Relaxed crystal structures

Tl2Ni(H2P2O7)2·2H2O (P-1), relaxed in r2SCAN+U+rVV10:
{"group": "P-1", "cell": {"a": 6.87, "b": 7.221, "c": 7.588, "alpha": 80.85, "beta": 70.3, "gamma": 85.49}, "sites": [["Tl", "2i", 0.4102, 0.7844, 0.1981], ["Ni", "1a", 0, 0, 0], ["H", "2i", 0.1117, 0.3312, 0.803], ["H", "2i", 0.1097, 0.1931, 0.6603], ["H", "2i", 0.2406, 0.4681, 0.0513], ["H", "2i", 0.4118, 0.2279, 0.4342], ["P", "2i", 0.1488, 0.2286, 0.2713], ["P", "2i", 0.2689, 0.7027, 0.7372], ["O", "2i", 0.0406, 0.2244, 0.7886], ["O", "2i", 0.0946, 0.7324, 0.6346], ["O", "2i", 0.1842, 0.1104, 0.1162], ["O", "2i", 0.2368, 0.51, 0.8527], ["O", "2i", 0.2238, 0.1455, 0.432], ["O", "2i", 0.2496, 0.4238, 0.184], ["O", "2i", 0.2627, 0.8629, 0.8436], ["O", "2i", 0.4651, 0.7058, 0.558]]}

Ni2P2O7 (P21/c), relaxed in r2SCAN+U+rVV10:
{"group": "P2_1/c", "cell": {"a": 4.46, "b": 9.865, "c": 5.187, "beta": 97.32}, "sites": [["Ni", "4e", 0.4015, 0.1563, 0.5811], ["P", "4e", 0.1436, 0.6123, 0.3429], ["O", "2a", 0, 0, 0], ["O", "4e", 0.1151, 0.2061, 0.2594], ["O", "4e", 0.2857, 0.543, 0.1247], ["O", "4e", 0.3849, 0.6781, 0.5379]]}

NiP4O11 (P21/c), relaxed in r2SCAN+U+rVV10:
{"group": "P2_1/c", "cell": {"a": 9.293, "b": 7.952, "c": 13.127, "beta": 123.85}, "sites": [["Ni", "4e", 0.2476, 0.0153, 0.2788], ["P", "4e", 0.1356, 0.1139, 0.8251], ["P", "4e", 0.3123, 0.6118, 0.2531], ["P", "4e", 0.3246, 0.6253, 0.0396], ["P", "4e", 0.3306, 0.4979, 0.5726], ["O", "4e", 0.0108, 0.5834, 0.663], ["O", "4e", 0.1463, 0.2427, 0.2598], ["O", "4e", 0.1662, 0.557, 0.2695], ["O", "4e", 0.2198, 0.5406, 0.9198], ["O", "4e", 0.2465, 0.0793, 0.1272], ["O", "4e", 0.244, 0.5655, 0.1175], ["O", "4e", 0.2678, 0.6776, 0.5185], ["O", "4e", 0.3122, 0.1069, 0.9644], ["O", "4e", 0.3679, 0.7127, 0.7879], ["O", "4e", 0.4652, 0.0174, 0.8351], ["O", "4e", 0.4854, 0.1183, 0.3822]]}

NiO(OH) (Cm), relaxed in r2SCAN+U+rVV10:
{"group": "Cm", "cell": {"a": 5.254, "b": 2.805, "c": 4.53, "beta": 104.29}, "sites": [["Ni", "2a", 0, 0, 0], ["O", "2a", 0.3965, 0, 0.2199], ["O", "2a", 0.6005, 0, 0.7718], ["H", "2a", 0.5123, 0, 0.5347]]}

Tl4Ni7(PO4)6 (Cm), relaxed in r2SCAN+U+rVV10:
{"group": "Cm", "cell": {"a": 10.699, "b": 14.241, "c": 6.664, "beta": 103.55}, "sites": [["Tl", "2a", 0, 0, 0], ["Tl", "2a", 0.3888, 0, 0.0293], ["Tl", "4b", 0.1817, 0.3865, 0.9743], ["Ni", "2a", 0.3034, 0, 0.5079], ["Ni", "4b", 0.1292, 0.1897, 0.6817], ["Ni", "4b", 0.2996, 0.3796, 0.4968], ["Ni", "4b", 0.4684, 0.1966, 0.3216], ["P", "2a", 0.603, 0, 0.5007], ["P", "2a", 0.9971, 0, 0.4935], ["P", "4b", 0.2102, 0.1917, 0.2321], ["P", "4b", 0.3862, 0.2003, 0.7743], ["O", "2a", 0.1122, 0, 0.401], ["O", "2a", 0.497, 0, 0.6145], ["O", "2a", 0.7413, 0, 0.6459], ["O", "2a", 0.8653, 0, 0.3331], ["O", "4b", 0.1034, 0.4091, 0.3697], ["O", "4b", 0.1079, 0.2024, 0.36], ["O", "4b", 0.15, 0.1817, 0.0034], ["O", "4b", 0.2892, 0.2844, 0.7218], ["O", "4b", 0.2966, 0.1135, 0.7066], ["O", "4b", 0.3036, 0.2797, 0.2793], ["O", "4b", 0.3063, 0.1096, 0.3049], ["O", "4b", 0.4497, 0.1926, 1.0022], ["O", "4b", 0.489, 0.2095, 0.6456], ["O", "4b", 0.492, 0.4106, 0.6268]]}

Ni7(PO4)6 (P-1), relaxed in r2SCAN+U+rVV10:
{"group": "P-1", "cell": {"a": 6.232, "b": 7.818, "c": 9.113, "alpha": 104.86, "beta": 108.65, "gamma": 100.97}, "sites": [["Ni", "1a", 0, 0, 0], ["Ni", "2i", 0.0499, 0.7153, 0.5171], ["Ni", "2i", 0.2621, 0.8053, 0.2703], ["Ni", "2i", 0.3846, 0.4569, 0.1129], ["P", "2i", 0.0948, 0.5933, 0.836], ["P", "2i", 0.2333, 0.1345, 0.7751], ["P", "2i", 0.3998, 0.2382, 0.377], ["O", "2i", 0.0141, 0.178, 0.6681], ["O", "2i", 0.0674, 0.5518, 0.6556], ["O", "2i", 0.1242, 0.7886, 0.9328], ["O", "2i", 0.1246, 0.5364, 0.1606], ["O", "2i", 0.2142, 0.9314, 0.7132], ["O", "2i", 0.2355, 0.1842, 0.9523], ["O", "2i", 0.2553, 0.2806, 0.4814], ["O", "2i", 0.2727, 0.0479, 0.2372], ["O", "2i", 0.312, 0.5306, 0.9165], ["O", "2i", 0.3668, 0.766, 0.4956], ["O", "2i", 0.4613, 0.2509, 0.773], ["O", "2i", 0.4588, 0.3849, 0.3041]]}

Ni4(PO4)3 (I-42d), relaxed in r2SCAN+U+rVV10:
{"group": "I-42d", "cell": {"a": 6.537, "c": 17.965}, "sites": [["Ni", "8c", 0, 0, 0.2262], ["Ni", "8d", 0.2552, 0.25, 0.125], ["P", "4a", 0, 0, 0], ["P", "8d", 0.6505, 0.25, 0.125], ["O", "16e", 0.0031, 0.2055, 0.6896], ["O", "16e", 0.0598, 0.1956, 0.0431], ["O", "16e", 0.0602, 0.2242, 0.8546]]}

Ni3(PO4)2 (P21/c), relaxed in r2SCAN+U+rVV10:
{"group": "P2_1/c", "cell": {"a": 5.8, "b": 4.689, "c": 10.071, "beta": 91.4}, "sites": [["Ni", "2a", 0, 0, 0], ["Ni", "4e", 0.2573, 0.0142, 0.7268], ["P", "4e", 0.2507, 0.579, 0.906], ["O", "4e", 0.0341, 0.735, 0.8376], ["O", "4e", 0.2346, 0.2452, 0.3998], ["O", "4e", 0.2448, 0.6944, 0.0492], ["O", "4e", 0.4511, 0.7031, 0.8282]]}

NiO (Fm-3m), relaxed in r2SCAN+U+rVV10:
{"group": "Fm-3m", "cell": {"a": 4.17}, "sites": [["Ni", "4a", 0, 0, 0], ["O", "4b", 0.5, 0.5, 0.5]]}
